Relaxed point defects in SrBa6O7 (R-3)

Each is one defect in a periodic cell, named by the atoms that it adds and removes. Nearby atoms may have rearranged, and its site needn't be the most stable one. Unless it was free, the lattice is the bulk crystal's, which may come from another functional.

One O vacancy (Ba24O27Sr4, charge +2), relaxed in r2SCAN:
55
Lattice="-5.1361 -8.896 0 5.1361 -8.896 0 0 -5.9307 12.6843" pbc="T T T"
Sr 0.002 -17.794 0.032
O -0.708 -15.777 1.582
O 0.003 -11.863 1.566
O 3.742 -10.524 1.581
O -3.029 -9.298 1.581
O 0.758 -7.958 1.674
O -2.127 -5.576 1.672
O 1.38 -4.267 1.674
Ba 1.567 -16.005 3.052
Ba -4.37 -11.149 3.057
Ba 2.807 -8.439 3.056
Ba -1.446 -13.568 3.188
Ba 2.202 -12.27 3.187
Ba -0.75 -9.756 3.188
Sr -0.001 -5.933 3.186
O -1.463 -7.577 4.691
O 2.153 -6.381 4.691
O -0.687 -3.847 4.691
O 0.691 -13.952 4.814
O -2.148 -11.42 4.811
O 1.468 -10.226 4.811
Ba 2.939 -14.43 6.312
Ba -3.684 -13.127 6.315
Sr 0 -11.864 6.321
Ba 0.755 -8.044 6.314
Ba -0.763 -15.55 6.448
Ba -2.806 -9.364 6.449
Ba 3.575 -10.687 6.452
O -1.376 -13.534 7.829
O 2.133 -12.225 7.83
O -0.752 -9.839 7.83
O 0.71 -19.819 7.921
O -2.105 -17.398 7.921
O 1.402 -16.169 7.921
O 0.002 -5.934 7.935
Sr 0.003 -17.795 9.464
Ba 0.76 -13.981 9.508
Ba -2.206 -11.464 9.504
Ba 1.457 -10.153 9.507
Ba -2.95 -15.28 9.559
Ba 4.433 -12.717 9.563
Ba -1.475 -7.602 9.56
O -1.432 -19.42 11.03
O 2.124 -18.229 11.029
O -0.685 -15.741 11.027
O 0.001 -11.866 11.096
O 3.012 -14.399 11.156
O -3.696 -13.203 11.158
O 0.691 -7.992 11.16
Ba 0.706 -19.91 12.631
Ba -2.182 -17.347 12.63
Ba 1.483 -16.126 12.63
Ba -1.452 -13.579 12.682
Ba 2.215 -12.267 12.679
Ba -0.757 -9.747 12.683

One O vacancy (Ba24O27Sr4, charge +1, atomic moments summing to 0.3 μB), relaxed in r2SCAN:
55
Lattice="-5.1361 -8.896 0 5.1361 -8.896 0 0 -5.9307 12.6843" pbc="T T T"
Sr -5.133 -8.9 0.014
Ba -1.459 -7.64 0.009
Ba 2.211 -6.346 0.008
Ba -0.746 -3.813 0.009
O -0.703 -15.768 1.549
O 3.733 -10.525 1.547
O -3.026 -9.303 1.546
O 0.004 -11.864 1.574
O 0.722 -7.971 1.654
O -2.112 -5.544 1.653
O 1.402 -4.291 1.65
Ba 1.541 -16.034 3.072
Ba -4.382 -11.111 3.076
Ba 2.849 -8.439 3.072
Ba -1.455 -13.564 3.197
Ba 2.206 -12.271 3.197
Ba -0.745 -9.748 3.197
Sr 0 -5.933 3.172
O -1.429 -7.565 4.689
O 2.138 -6.358 4.691
O -0.696 -3.874 4.692
O 0.701 -13.925 4.81
O -2.133 -11.441 4.811
O 1.433 -10.234 4.815
Ba 2.935 -14.425 6.306
Ba -3.677 -13.132 6.306
Sr 0.004 -11.866 6.333
Ba 0.75 -8.051 6.306
Ba -0.75 -15.585 6.427
Ba 3.601 -10.66 6.432
Ba -2.845 -9.361 6.433
O 2.117 -12.256 7.85
O -1.399 -13.509 7.853
O -0.717 -9.828 7.85
O 0.001 -5.935 7.928
O 0.708 -19.824 7.955
O -2.106 -17.393 7.957
O 1.408 -16.171 7.955
Sr 0.002 -17.795 9.489
Ba -2.945 -15.275 9.545
Ba 0.75 -13.986 9.494
Ba 4.428 -12.718 9.548
Ba -2.205 -11.455 9.495
Ba 1.463 -10.162 9.496
Ba -1.474 -7.611 9.546
O -1.425 -19.428 11.035
O 2.125 -18.22 11.036
O -0.696 -15.747 11.032
O 0.002 -11.867 11.095
O 3.015 -14.407 11.151
O -3.707 -13.198 11.152
O 0.701 -7.984 11.154
Ba 0.712 -19.909 12.64
Ba -2.187 -17.352 12.643
Ba 1.479 -16.12 12.642

One Ba vacancy (Ba23O28Sr4, charge -2), relaxed in r2SCAN:
55
Lattice="-5.1361 -8.896 0 5.1361 -8.896 0 0 -5.9307 12.6843" pbc="T T T"
Ba 2.086 -6.388 0.031
Ba -0.76 -3.91 0.035
O -0.687 -15.745 1.508
O 3.693 -10.525 1.494
O -0.012 -11.854 1.577
O -3.144 -9.457 1.629
O 1.403 -4.334 1.651
O 0.883 -7.999 1.794
O -2.138 -5.326 1.806
Ba 1.589 -16.127 2.974
Ba -4.446 -11.069 3.147
Ba -0.748 -9.66 3.075
Sr -0.02 -5.961 3.125
Ba -1.464 -13.541 3.165
Ba 2.166 -12.236 3.21
Ba 3.012 -8.445 3.163
O -1.413 -7.561 4.675
O 2.149 -6.319 4.723
O 0.054 -17.795 4.795
O 0.685 -13.879 4.806
O -2.112 -11.458 4.798
O -0.715 -3.9 4.773
O 1.393 -10.19 4.854
Ba 2.903 -14.401 6.303
Ba -3.657 -13.145 6.343
Sr -0.01 -11.838 6.345
Ba -2.908 -9.347 6.349
Ba 0.736 -8.032 6.309
Ba -0.691 -15.657 6.363
Ba 3.66 -10.585 6.36
O 2.075 -12.273 7.824
O -2.094 -17.35 7.911
O -1.415 -13.485 7.887
O -0.717 -9.816 7.884
O 0.002 -5.949 7.932
O 0.726 -19.856 7.953
O 1.456 -16.149 7.971
Sr 0.038 -17.829 9.497
Ba 4.332 -12.704 9.519
Ba 1.509 -10.106 9.474
Ba -2.893 -15.193 9.64
Ba 0.664 -13.976 9.581
Ba -2.184 -11.491 9.592
Ba -1.479 -7.631 9.557
O -0.635 -15.943 10.883
O 2.145 -18.222 11.048
O -3.926 -13.175 11.019
O 0.144 -11.702 10.951
O -1.39 -19.428 11.056
O 2.966 -14.43 11.144
O 0.717 -7.944 11.154
Ba 0.776 -19.998 12.641
Ba -2.165 -17.268 12.636
Ba 1.413 -16.046 12.662
Sr -5.104 -14.843 12.677

One Sr vacancy (Ba24O28Sr3, charge -2), relaxed in r2SCAN:
55
Lattice="-5.1361 -8.896 0 5.1361 -8.896 0 0 -5.9307 12.6843" pbc="T T T"
Ba -1.528 -7.635 0.013
Ba 2.24 -6.402 0.006
Ba -0.708 -3.754 0.011
O 0 -11.858 1.528
O 0.739 -7.948 1.626
O -2.116 -5.555 1.624
O 1.383 -4.288 1.628
O -0.777 -15.459 1.743
O 3.505 -10.731 1.738
O -2.729 -9.391 1.744
Ba 1.46 -16.163 3.056
Ba -4.458 -10.972 3.054
Ba 2.997 -8.449 3.063
Sr -0.004 -5.928 3.149
Ba -1.52 -13.474 3.215
Ba 2.163 -12.369 3.212
Ba -0.64 -9.734 3.213
O 0.004 -17.79 4.729
O -1.41 -7.54 4.693
O 2.099 -6.345 4.687
O -0.687 -3.903 4.692
O 0.668 -13.941 4.88
O -2.13 -11.4 4.879
O 1.467 -10.245 4.877
Ba 2.926 -14.415 6.33
Ba -3.672 -13.117 6.332
Sr -0.002 -11.86 6.337
Ba 3.675 -10.603 6.346
Ba -2.924 -9.31 6.349
Ba 0.753 -8.05 6.328
Ba -0.754 -15.673 6.351
O -1.461 -13.475 7.796
O 2.132 -12.322 7.795
O -0.663 -9.782 7.798
O 0.001 -5.931 7.946
O 0.689 -19.82 7.985
O -2.098 -17.377 7.99
O 1.412 -16.181 7.983
Sr 0.004 -17.792 9.528
Ba 0.641 -13.988 9.468
Ba -2.161 -11.353 9.462
Ba 1.523 -10.249 9.466
Ba -2.997 -15.275 9.618
Ba 4.456 -12.752 9.622
Ba -1.459 -7.557 9.62
O 2.733 -14.333 10.936
O -3.504 -12.989 10.938
O 0.776 -8.262 10.935
O -1.376 -19.434 11.049
O 2.119 -18.168 11.051
O -0.737 -15.775 11.051
O 0 -11.862 11.148
Ba 0.711 -19.969 12.669
Ba -2.24 -17.32 12.668
Ba 1.53 -16.088 12.664

One interstitial O atom (Ba24O29Sr4, charge -2), relaxed in r2SCAN:
57
Lattice="-5.1361 -8.896 0 5.1361 -8.896 0 0 -5.9307 12.6843" pbc="T T T"
Sr -5.133 -8.894 0
Ba 2.204 -6.355 -0.001
Ba -1.477 -7.619 0.077
O -0.735 -15.757 1.507
O -3.064 -9.323 1.518
O 0.029 -11.884 1.562
O 3.722 -10.522 1.567
O 0.786 -7.994 1.585
O -2.147 -5.437 1.593
O 1.436 -4.256 1.601
Sr 0.025 -5.898 3.116
Ba 1.475 -16.099 3.151
Ba -1.462 -13.548 3.187
Ba 2.213 -12.301 3.205
Ba -4.394 -10.996 3.156
Ba -0.692 -9.737 3.193
Ba 2.931 -8.443 3.164
O -1.367 -7.507 4.251
O 2.08 -6.283 4.645
O -0.014 -17.797 4.745
O -0.663 -3.856 4.651
O 0.692 -13.973 4.772
O -2.031 -11.435 4.766
O 1.441 -10.253 4.798
Ba 2.979 -14.375 6.273
Ba -3.626 -13.097 6.292
Sr 0.025 -11.909 6.345
Ba 0.7 -8.037 6.316
Ba -0.757 -15.692 6.393
Ba 3.654 -10.581 6.396
Ba -2.934 -9.359 6.411
O -1.498 -7.601 7.142
O -1.394 -13.519 7.827
O 2.197 -12.309 7.898
O 0.657 -19.767 8.049
O -2.209 -17.438 8.001
O -0.623 -10.229 7.967
O 0.329 -5.589 8.045
O 0.994 -16.121 8.181
Ba -2.898 -15.273 9.548
Ba 0.703 -13.964 9.496
Ba 4.419 -12.7 9.544
Ba -2.243 -11.491 9.489
Ba 1.44 -10.198 9.495
Ba -1.521 -7.615 9.536
Sr -0.047 -17.803 9.551
O 2.1 -18.239 11.036
O -1.437 -19.409 11.114
O 0.714 -7.974 11.143
O -0.696 -15.691 11.178
O 3.004 -14.389 11.162
O -3.717 -13.252 11.247
O -0.07 -11.853 11.171
Ba 0.736 -19.927 12.659
Ba -2.211 -17.348 12.67
Ba 1.494 -16.101 12.651
Ba -0.735 -9.718 12.676

One interstitial O atom (Ba24O29Sr4, charge -1, atomic moments summing to 0.9 μB), relaxed in r2SCAN:
57
Lattice="-5.1361 -8.896 0 5.1361 -8.896 0 0 -5.9307 12.6843" pbc="T T T"
Sr -5.109 -8.883 0.025
Ba -1.463 -7.624 0.047
Ba 2.24 -6.36 0.005
Ba -0.707 -3.814 0.019
O -0.697 -15.77 1.523
O 3.737 -10.531 1.541
O -3.025 -9.311 1.516
O 0.045 -11.88 1.57
O 0.775 -7.982 1.578
O -2.115 -5.475 1.615
O 1.45 -4.266 1.598
Ba -4.406 -11.008 3.133
Sr 0.033 -5.919 3.126
Ba 1.502 -16.103 3.174
Ba -1.462 -13.553 3.17
Ba 2.216 -12.279 3.168
Ba -0.704 -9.733 3.191
Ba 2.907 -8.446 3.184
O -1.308 -7.517 4.379
O -0.637 -3.858 4.632
O -0.01 -17.791 4.746
O 2.115 -6.326 4.69
O 0.685 -13.937 4.766
O -2.033 -11.454 4.768
O 1.433 -10.229 4.806
Ba 2.911 -14.239 6.214
Ba -3.65 -13.136 6.286
Sr -0.005 -11.867 6.339
Ba -0.81 -15.677 6.354
Ba 3.591 -10.523 6.389
Ba -3.031 -9.455 6.364
Ba 0.463 -8.004 6.382
O -1.944 -7.492 7.274
O -1.364 -13.501 7.846
O 2.185 -12.291 7.897
O -0.595 -10.08 7.907
O 0.66 -19.814 8.038
O -2.138 -17.406 8.01
O 0.294 -5.748 7.98
O 1.135 -16.188 8.11
Ba 0.731 -13.958 9.499
Ba 4.442 -12.737 9.52
Ba -2.199 -11.458 9.472
Ba 1.472 -10.181 9.492
Sr -0.025 -17.84 9.566
Ba -2.89 -15.269 9.551
Ba -1.483 -7.623 9.662
O 2.122 -18.237 11.048
O -1.395 -19.425 11.076
O -0.654 -15.728 11.106
O -0.02 -11.869 11.125
O 3.02 -14.401 11.17
O -3.702 -13.228 11.208
O 0.753 -7.987 11.166
Ba 0.75 -19.938 12.663
Ba -2.188 -17.359 12.672
Ba 1.487 -16.097 12.674

One interstitial Ba atom (Ba25O28Sr4, charge +2), relaxed in r2SCAN:
57
Lattice="-5.1361 -8.896 0 5.1361 -8.896 0 0 -5.9307 12.6843" pbc="T T T"
Ba -2.191 -11.437 0
O -0.701 -15.771 1.516
O 3.735 -10.513 1.513
O -3.036 -9.301 1.518
O 0.712 -8 1.529
O -2.153 -5.513 1.524
O 1.438 -4.278 1.531
O 0 -11.86 1.574
Sr -0.007 -5.928 2.447
Ba 1.437 -16.087 3.139
Ba -4.38 -10.995 3.141
Ba 2.94 -8.504 3.139
Ba -1.492 -13.547 3.185
Ba 2.202 -12.313 3.181
Ba -0.711 -9.729 3.181
O -1.538 -7.665 4.662
O 2.272 -6.401 4.674
O -0.735 -3.742 4.669
O -0.002 -17.792 4.774
O 0.646 -13.89 4.815
O -2.089 -11.402 4.811
O 1.441 -10.287 4.812
Ba 0.001 -5.94 5.409
Sr -0.006 -11.857 6.331
Ba -0.874 -15.746 6.366
Ba 3.816 -10.68 6.368
Ba -2.924 -9.152 6.37
Ba 2.345 -14.273 6.633
Ba -3.268 -12.683 6.635
Ba 0.94 -8.629 6.637
O -1.258 -13.505 7.875
O 2.053 -12.119 7.87
O -0.796 -9.939 7.875
O 0.005 -5.922 7.879
O 0.767 -19.777 8.055
O -2.09 -17.458 8.056
O 1.346 -16.135 8.056
Sr 0.004 -17.792 9.545
Ba -2.963 -15.298 9.539
Ba 4.458 -12.712 9.54
Ba -1.49 -7.575 9.534
Ba 0.634 -13.989 9.666
Ba -2.154 -11.344 9.661
Ba 1.531 -10.254 9.665
O -1.394 -19.457 11.043
O 2.145 -18.166 11.043
O -0.744 -15.748 11.042
O 3.035 -14.422 11.095
O -3.732 -13.204 11.092
O 0.705 -7.953 11.097
O 0.002 -11.86 11.203
Ba -1.582 -13.637 12.635
Ba 2.325 -12.346 12.635
Ba -0.744 -9.604 12.635
Ba 0.727 -19.902 12.681
Ba 1.463 -16.107 12.682
Sr 0.002 -5.931 12.682

One interstitial Sr atom (Ba24O28Sr5, charge +2), relaxed in r2SCAN:
57
Lattice="-5.1361 -8.896 0 5.1361 -8.896 0 0 -5.9307 12.6843" pbc="T T T"
Sr 5.134 -8.895 0.002
O -0.695 -15.753 1.545
O 3.721 -10.517 1.54
O -3.024 -9.314 1.542
O 0.712 -7.976 1.546
O -2.131 -5.525 1.544
O 1.418 -4.29 1.547
O 0.001 -11.86 1.598
Sr -0.005 -5.929 2.598
Ba 1.459 -16.097 3.14
Ba -4.396 -11.009 3.141
Ba 2.937 -8.483 3.138
Ba -1.505 -13.545 3.187
Ba 2.21 -12.322 3.184
Ba -0.706 -9.718 3.187
O -1.438 -7.563 4.694
O 2.139 -6.365 4.703
O -0.697 -3.871 4.701
O -0.001 -17.791 4.775
O 0.625 -13.9 4.814
O -2.084 -11.381 4.813
O 1.461 -10.299 4.814
Sr 0.002 -5.934 5.472
Sr -0.001 -11.858 6.339
Ba -0.885 -15.73 6.357
Ba 3.802 -10.694 6.356
Ba -2.905 -9.154 6.356
Ba 2.403 -14.298 6.574
Ba -3.313 -12.724 6.576
Ba 0.92 -8.563 6.575
O 0.001 -5.924 7.811
O -1.298 -13.494 7.875
O 2.066 -12.167 7.872
O -0.765 -9.911 7.875
O 0.773 -19.78 8.021
O -2.1 -17.465 8.022
O 1.344 -16.131 8.026
Sr 0.002 -17.793 9.529
Ba -2.964 -15.29 9.531
Ba 4.452 -12.718 9.535
Ba -1.483 -7.58 9.531
Ba 0.641 -13.993 9.636
Ba -2.163 -11.35 9.634
Ba 1.529 -10.244 9.635
O -1.386 -19.457 11.033
O 2.14 -18.16 11.034
O -0.75 -15.755 11.033
O 3.042 -14.425 11.108
O -3.739 -13.213 11.108
O 0.703 -7.943 11.113
O 0.003 -11.86 11.173
Ba -1.556 -13.618 12.643
Ba 2.3 -12.332 12.644
Ba -0.743 -9.636 12.645
Ba 0.726 -19.903 12.677
Ba -2.189 -17.368 12.679
Ba 1.465 -16.109 12.678

O in place of one Ba atom (Ba23O29Sr4, charge -2), loosely relaxed in r2SCAN:
56
Lattice="-5.1361 -8.896 0 5.1361 -8.896 0 0 -5.9307 12.6843" pbc="T T T"
Ba 2.111 -6.365 0.014
Ba -0.737 -3.868 0.022
O -2.565 -8.707 0.838
O -0.644 -15.734 1.481
O 3.702 -10.515 1.495
O -0.003 -11.823 1.555
O 1.41 -4.329 1.651
O -3.277 -9.625 1.766
O 0.935 -7.966 1.784
O -2.11 -5.265 1.811
Ba 1.615 -16.071 2.96
Ba -0.733 -9.621 3.033
Ba -1.459 -13.524 3.142
Ba 3.056 -8.422 3.135
Sr 0.002 -5.971 3.096
Ba 2.147 -12.204 3.191
Ba -4.507 -11.171 3.237
O -1.404 -7.546 4.643
O 2.166 -6.296 4.708
O 0.054 -17.811 4.794
O 0.705 -13.897 4.755
O -2.119 -11.457 4.775
O 1.37 -10.16 4.816
O -0.714 -3.881 4.792
Ba -0.672 -15.642 6.348
Ba 2.916 -14.381 6.282
Sr -0.005 -11.81 6.318
Ba -2.889 -9.328 6.317
Ba 0.752 -8.006 6.29
Ba -3.634 -13.151 6.366
Ba 3.653 -10.554 6.367
O 2.063 -12.249 7.784
O 0.735 -19.836 7.909
O -2.09 -17.321 7.891
O 1.484 -16.13 7.945
O -1.389 -13.469 7.872
O -0.696 -9.793 7.854
O 0.002 -5.934 7.921
Ba 1.515 -10.067 9.45
Sr 0.073 -17.814 9.464
Ba 4.323 -12.667 9.484
Ba -1.459 -7.608 9.539
Ba 0.686 -13.95 9.555
Ba -2.161 -11.452 9.567
Ba -2.857 -15.158 9.665
O -0.584 -15.932 10.83
O -3.921 -13.09 10.912
O 0.176 -11.679 10.931
O -1.375 -19.382 11.042
O 2.168 -18.197 11.033
O 3.019 -14.405 11.138
O 0.736 -7.916 11.148
Ba 0.827 -19.993 12.615
Ba -2.122 -17.258 12.602
Ba 1.429 -16.005 12.64
Sr -5.074 -14.799 12.64

O in place of one Ba atom (Ba23O29Sr4, charge -4), relaxed in r2SCAN:
56
Lattice="-5.1361 -8.896 0 5.1361 -8.896 0 0 -5.9307 12.6843" pbc="T T T"
Ba 2.444 -6.593 0.176
Sr -0.015 -0.345 0.217
O -0.556 -15.812 1.724
O -0.082 -11.876 1.692
O 3.612 -10.578 1.665
O -3.147 -9.57 1.662
O 1.424 -4.464 1.703
O 0.926 -8.009 1.855
O -2.067 -5.457 1.874
Ba 1.614 -16.213 3.042
Ba -0.746 -9.705 3.038
Ba -4.418 -11.235 3.145
Sr 0.021 -6.021 3.145
Ba -1.396 -13.622 3.199
Ba 2.191 -12.328 3.15
Ba 2.997 -8.524 3.295
O 0.1 -17.816 4.793
O 0.704 -13.907 4.841
O -2.14 -11.459 4.801
O 1.376 -10.192 4.822
O -1.383 -7.603 4.758
O 2.168 -6.332 4.773
O -0.729 -3.942 4.779
Sr 0.02 -11.818 6.309
Ba 3.669 -10.578 6.311
Ba -2.902 -9.283 6.262
Ba 0.747 -7.968 6.343
Ba 2.863 -14.369 6.378
Ba -3.694 -13.16 6.383
Ba -0.681 -15.581 6.511
O 2.023 -12.21 7.718
O -1.952 -17.404 7.844
O -1.465 -13.387 7.825
O -0.595 -9.763 7.783
O 0.573 -19.924 7.931
O 1.518 -16.233 7.923
O -0.006 -5.896 7.924
Ba -2.3 -11.115 9.198
Ba 1.495 -9.772 9.385
Sr 0.043 -17.721 9.495
Ba 3.976 -12.516 9.568
Ba -1.484 -7.345 9.667
Ba 0.327 -13.661 9.928
Ba -2.947 -14.749 10.013
O 2.265 -18.145 11.006
O -0.769 -15.995 10.974
O 1.058 -11.509 11.042
O -0.997 -19.342 11.054
O -1.879 -12.525 11.119
O 2.512 -14.528 11.165
O -4.779 -13.561 11.235
O 0.685 -8.004 11.227
Ba 1.08 -20.381 12.447
Ba -0.707 -10.364 12.506
Ba -2.18 -17.568 12.604
Ba 1.352 -16.261 12.675

O in place of one Ba atom (Ba23O29Sr4, charge -3, atomic moments summing to 0.9 μB), relaxed in r2SCAN:
56
Lattice="-5.1361 -8.896 0 5.1361 -8.896 0 0 -5.9307 12.6843" pbc="T T T"
Ba 1.396 -10.21 0.005
Ba 2.251 -6.435 0.094
Sr -0.014 -0.163 0.087
O -0.627 -15.776 1.599
O -0.033 -11.875 1.638
O 3.664 -10.578 1.563
O -3.16 -9.526 1.662
O 1.393 -4.394 1.684
O 0.915 -8.008 1.846
O -2.104 -5.382 1.919
Ba 1.594 -16.182 3.006
Ba -4.445 -11.157 3.147
Ba -0.743 -9.689 3.076
Ba -1.425 -13.58 3.186
Ba 2.174 -12.262 3.202
Ba 3.009 -8.487 3.229
Sr 0.005 -6.004 3.162
O -1.404 -7.598 4.734
O 2.16 -6.337 4.747
O 0.071 -17.805 4.817
O 0.687 -13.881 4.834
O -2.113 -11.463 4.807
O -0.724 -3.914 4.811
O 1.397 -10.182 4.864
Ba 2.871 -14.387 6.342
Sr 0.012 -11.835 6.338
Ba -2.905 -9.324 6.304
Ba -0.685 -15.629 6.442
Ba -3.668 -13.162 6.352
Ba 3.672 -10.587 6.358
Ba 0.755 -8.005 6.359
O 2.04 -12.251 7.795
O -2.021 -17.37 7.885
O -1.432 -13.448 7.852
O -0.648 -9.779 7.856
O 0.001 -5.917 7.937
O 0.674 -19.897 7.953
O 1.48 -16.195 7.962
Ba -2.216 -11.294 9.355
Sr 0.038 -17.811 9.502
Ba 4.171 -12.664 9.504
Ba 1.543 -9.964 9.462
Ba -1.479 -7.527 9.598
Ba -2.873 -14.992 9.843
Ba 0.479 -13.863 9.769
O -0.658 -16.028 10.944
O 2.175 -18.197 11.034
O 0.505 -11.612 11.002
O -1.278 -19.428 11.054
O -4.347 -13.375 11.121
O 2.792 -14.477 11.163
O 0.718 -7.97 11.184
O -1.875 -12.755 11.365
Ba 0.952 -20.191 12.56
Ba -2.164 -17.393 12.649
Ba -0.786 -10.102 12.657

O in place of one Sr atom (Ba24O29Sr3, charge -2), loosely relaxed in r2SCAN:
56
Lattice="-5.1361 -8.896 0 5.1361 -8.896 0 0 -5.9307 12.6843" pbc="T T T"
O -0.446 -16.417 1.019
O 0.009 -11.89 1.511
O 0.761 -7.979 1.605
O -2.116 -5.595 1.596
O 1.383 -4.302 1.627
O 3.481 -10.813 1.717
O -2.678 -9.458 1.732
O -0.842 -15.265 1.869
Ba 1.477 -16.196 3.039
Ba -4.497 -10.953 2.996
Ba 2.999 -8.494 3.049
Sr 0.013 -5.94 3.13
Ba 2.152 -12.412 3.203
Ba -0.61 -9.738 3.2
Ba -1.572 -13.367 3.293
O 0.012 -17.804 4.694
O -1.423 -7.563 4.651
O 2.105 -6.351 4.674
O -0.675 -3.932 4.662
O 1.525 -10.235 4.832
O 0.659 -13.957 4.868
O -2.117 -11.399 4.898
Ba -0.747 -15.694 6.317
Ba 2.924 -14.439 6.315
Ba -3.699 -13.13 6.341
Sr 0.012 -11.88 6.338
Ba 3.7 -10.64 6.328
Ba -2.93 -9.325 6.331
Ba 0.758 -8.068 6.304
O -1.457 -13.491 7.743
O 2.141 -12.341 7.757
O -0.642 -9.8 7.757
O 0.003 -5.967 7.925
O 0.706 -19.851 7.975
O -2.096 -17.412 7.959
O 1.417 -16.215 7.965
Ba 0.626 -14.023 9.433
Ba -2.133 -11.369 9.425
Ba 1.538 -10.289 9.449
Sr 0.012 -17.829 9.499
Ba -2.992 -15.328 9.601
Ba 4.473 -12.809 9.636
Ba -1.455 -7.601 9.589
O 2.713 -14.385 10.866
O -3.447 -13.022 10.862
O 0.78 -8.303 10.908
O -1.361 -19.484 11.031
O 2.115 -18.222 11.042
O -0.729 -15.817 11.026
O 0.032 -11.917 11.144
Ba 0.732 -19.99 12.632
Ba 1.557 -16.116 12.646
Ba -2.218 -17.369 12.653
Ba -1.548 -13.616 12.675
Ba 2.243 -12.38 12.666
Ba -0.688 -9.728 12.666

O in place of one Sr atom (Ba24O29Sr3, charge -4), loosely relaxed in r2SCAN:
56
Lattice="-5.1361 -8.896 0 5.1361 -8.896 0 0 -5.9307 12.6843" pbc="T T T"
Ba 1.278 -10.292 0.031
Ba 0.625 -14.424 0.122
Ba -2.022 -7.974 0.264
O -1.437 -14.894 1.408
O 0.793 -16.972 1.525
O 0.337 -12.188 1.544
O 3.411 -10.63 1.61
O -2.094 -10.15 1.643
O 0.73 -7.97 1.628
O 1.115 -4.11 1.61
O -2.014 -5.626 1.688
Ba -4.367 -10.518 2.673
Ba 3.37 -8.164 2.657
Ba -1.581 -13.111 3.13
Sr 0.116 -5.831 3.107
Ba 2.311 -12.258 3.227
Ba -0.393 -9.615 3.329
Ba 1.622 -15.791 3.45
O 0.039 -17.697 4.746
O -1.347 -7.592 4.726
O 2.173 -6.295 4.658
O -0.718 -4.009 4.78
O 0.558 -13.81 4.86
O -2.084 -11.312 5.013
O 1.469 -10.376 5.01
Ba 3.752 -10.572 6.224
Ba -0.81 -15.628 6.294
Ba -3.661 -13.071 6.269
Ba 0.809 -8.028 6.287
Ba 2.95 -14.387 6.427
Sr -0.002 -11.87 6.37
Ba -2.904 -9.295 6.369
O -1.482 -13.5 7.797
O 2.125 -12.379 7.839
O -0.677 -9.722 7.823
O 0.673 -19.848 7.906
O -2.106 -17.395 7.886
O -0.011 -5.994 7.884
O 1.396 -16.139 7.958
Ba 1.472 -10.267 9.355
Sr -0.019 -17.874 9.473
Ba 0.514 -14.079 9.5
Ba -2.253 -11.417 9.482
Ba -3.028 -15.381 9.615
Ba 4.394 -12.818 9.593
Ba -1.49 -7.597 9.675
O -1.323 -19.558 10.816
O -3.547 -13.151 10.833
O 2.058 -18.151 10.942
O 2.65 -14.384 10.914
O -0.104 -11.757 10.941
O -0.833 -15.915 10.985
O 0.789 -8.331 10.973
Ba -2.226 -17.819 12.547
Ba 1.844 -12.432 12.526
Ba -0.9 -9.746 12.674

O in place of one Sr atom (Ba24O29Sr3, charge -3, atomic moments summing to 0.9 μB), relaxed in r2SCAN:
56
Lattice="-5.1361 -8.896 0 5.1361 -8.896 0 0 -5.9307 12.6843" pbc="T T T"
Ba 0.661 -14.234 0.034
Ba -1.796 -7.755 0.087
O 0.571 -17.1 1.259
O 0.087 -11.968 1.512
O 0.742 -7.953 1.613
O -2.087 -5.575 1.641
O 1.289 -4.233 1.598
O -1.034 -15.209 1.685
O 3.409 -10.759 1.661
O -2.456 -9.686 1.694
Ba -4.473 -10.745 2.828
Ba 3.165 -8.358 2.863
Sr 0.036 -5.886 3.125
Ba -1.6 -13.315 3.193
Ba 2.186 -12.344 3.209
Ba -0.52 -9.697 3.236
Ba 1.515 -15.987 3.27
O 0.007 -17.774 4.742
O -1.375 -7.567 4.69
O 2.128 -6.335 4.673
O -0.708 -3.939 4.706
O 0.618 -13.925 4.864
O 1.464 -10.327 4.934
O -2.089 -11.364 4.954
Ba -0.789 -15.665 6.33
Ba -3.679 -13.087 6.292
Sr 0.002 -11.873 6.336
Ba 3.7 -10.606 6.276
Ba -2.911 -9.318 6.338
Ba 0.781 -8.064 6.288
Ba 2.928 -14.409 6.364
O -1.47 -13.494 7.771
O 2.132 -12.355 7.797
O -0.657 -9.765 7.799
O -2.109 -17.403 7.949
O -0.015 -5.965 7.897
O 0.679 -19.832 7.95
O 1.405 -16.181 7.966
Ba -2.181 -11.378 9.449
Ba 1.498 -10.269 9.405
Sr -0.001 -17.842 9.497
Ba 0.577 -14.031 9.483
Ba -3.026 -15.322 9.589
Ba 4.422 -12.778 9.589
Ba -1.474 -7.577 9.621
O -3.515 -13.044 10.81
O 2.685 -14.351 10.905
O 0.779 -8.318 10.92
O -1.36 -19.503 10.976
O 2.095 -18.171 10.99
O -0.794 -15.828 11.008
O -0.057 -11.864 11.088
Ba -2.192 -17.489 12.609
Ba 2.092 -12.353 12.623
Ba 1.436 -16.146 12.654
Ba -0.783 -9.731 12.656
